Relaxed structures from a DFT study of the gas-phase protolysis ZrCl4 + CH3OH → Zr(CH3O)Cl3 + HCl

They can include metastable forms and fragments. Learned potentials proposed many of the starting structures.

A free molecule (1 C, 3 Cl, 3 H, 1 O and 1 Zr atoms, singlet), relaxed in ωB97X-D3(BJ):
9
pbc="F F F"
Zr 0.054 -0.555 1.435
C -0.06 0.626 -1.618
H 0.962 0.706 -2.021
H -0.529 1.622 -1.613
H -0.65 -0.051 -2.255
O -0.013 0.118 -0.305
Cl -1.154 -2.557 1.503
Cl 2.293 -0.931 1.999
Cl -0.902 1.022 2.874

The reactants' complex (1 C, 4 Cl, 4 H, 1 O and 1 Zr atoms, singlet), relaxed in ωB97X-D3(BJ):
11
pbc="F F F"
Zr 0.168 1.436 0.723
Cl 0.06 -0.174 2.419
Cl -1.885 2.212 -0.158
Cl 2.129 1.3 -0.55
Cl 0.671 3.321 1.995
C 0.079 -1.629 -0.719
H 1.167 -1.5 -0.667
H -0.265 -2.236 0.131
H -0.189 -2.103 -1.674
O -0.493 -0.31 -0.656
H -1.441 -0.318 -0.843
